Relaxed structures: GaAs/ZnS0.0625Se0.9375 on GaAs(110)

Each layer is strained to the substrate's lattice, and an alloy is one quasirandom cell.

A superlattice of the two layers (As32Ga32S2Se30Zn32), relaxed in r2SCAN:
128
Lattice="7.9917 0 0 0 11.302 0 0 0 31.8661" pbc="T T T"
As 1.999 4.275 0.993
As 5.992 4.275 0.993
As 2 9.92 0.991
As 5.992 9.92 0.991
Ga 3.996 0.001 1.081
Ga 0 5.652 1.084
Ga 3.996 5.66 1.074
Ga 0 11.298 1.069
As 0 1.496 2.997
As 3.996 1.497 3.007
Ga 1.998 2.911 3.008
Ga 5.993 2.911 3.008
As 0 7.149 3.008
As 3.996 7.149 3.005
Ga 1.998 8.562 3.01
Ga 5.994 8.562 3.01
Ga 0 0.079 4.998
Ga 3.996 0.078 5.001
As 1.998 4.315 5.009
As 5.994 4.315 5.009
Ga 0 5.728 5.002
Ga 3.996 5.728 5
As 1.998 9.968 5.009
As 5.994 9.968 5.009
As 0 1.492 6.995
As 3.996 1.492 6.995
Ga 1.998 2.903 7.002
Ga 5.994 2.903 7.003
As 0 7.143 6.995
As 3.996 7.143 6.995
Ga 1.998 8.555 7.003
Ga 5.994 8.555 7.003
Ga 0 0.079 8.992
Ga 3.996 0.078 8.988
As 1.997 4.317 8.996
As 5.994 4.317 8.996
Ga 0 5.728 8.987
Ga 3.996 5.728 8.989
As 1.998 9.969 8.996
As 5.994 9.969 8.996
As 0 1.488 10.991
As 3.996 1.49 10.98
Ga 1.998 2.902 10.99
Ga 5.994 2.902 10.99
As 0 7.141 10.979
As 3.996 7.141 10.982
Ga 1.998 8.553 10.989
Ga 5.994 8.553 10.989
Ga 0 0.079 12.994
Ga 3.996 0.084 12.978
As 1.998 4.324 12.983
As 5.993 4.324 12.983
Ga 0 5.737 12.978
Ga 3.996 5.74 12.984
As 1.999 9.97 12.984
As 5.992 9.97 12.984
Ga 1.996 2.823 14.903
Ga 5.995 2.823 14.903
Ga 1.996 8.48 14.914
Ga 5.996 8.48 14.914
As 0 1.444 15.011
As 3.996 1.445 14.991
As 0 7.097 14.995
As 3.996 7.095 15.009
Zn 0 5.639 16.91
Zn 3.996 5.625 16.923
Zn 3.996 11.296 16.914
Zn 0 0.051 16.984
Se 1.989 4.172 16.983
Se 6.003 4.172 16.983
Se 1.986 9.862 16.98
Se 6.005 9.862 16.98
Zn 1.998 8.393 18.95
Zn 5.993 8.393 18.95
S 0 1.337 18.969
Se 3.996 1.343 18.961
Zn 1.933 2.684 18.951
Zn 6.058 2.684 18.951
Se 0 6.986 18.961
Se 3.996 6.986 18.964
Se 1.989 4.148 20.918
Se 6.002 4.148 20.918
Zn 0 5.57 20.947
Zn 3.996 5.559 20.942
Se 1.986 9.836 20.923
Se 6.006 9.836 20.923
Zn 3.996 11.227 20.942
Zn 0 11.278 20.886
Se 0 1.336 22.931
Se 3.996 1.342 22.933
Zn 1.993 2.75 22.92
Zn 5.999 2.75 22.92
Se 0 6.992 22.933
Se 3.996 6.993 22.933
Zn 1.989 8.416 22.919
Zn 6.003 8.416 22.919
Se 1.99 4.149 24.922
Se 6.002 4.149 24.922
Zn 0 5.572 24.923
Zn 3.996 5.561 24.927
Se 1.987 9.835 24.917
Se 6.006 9.835 24.917
Zn 3.996 11.228 24.926
Zn 0 11.277 24.976
S 0 1.339 26.898
Se 3.996 1.349 26.913
Zn 1.932 2.694 26.894
Zn 6.061 2.694 26.894
Se 0.001 6.992 26.914
Se 3.996 6.989 26.912
Zn 2 8.404 26.897
Zn 5.993 8.404 26.897
Zn 0 11.275 28.818
Se 1.988 4.138 28.87
Se 6.005 4.137 28.87
Zn 3.996 5.538 28.882
Zn 0 5.559 28.897
Se 1.985 9.834 28.874
Se 6.008 9.834 28.874
Zn 3.996 11.219 28.893
Se 0 1.366 30.857
Se 3.996 1.37 30.882
Zn 1.993 2.822 30.94
Zn 5.999 2.822 30.94
Se 0 7.017 30.877
Se 3.996 7.017 30.858
Zn 1.992 8.478 30.927
Zn 6 8.478 30.928
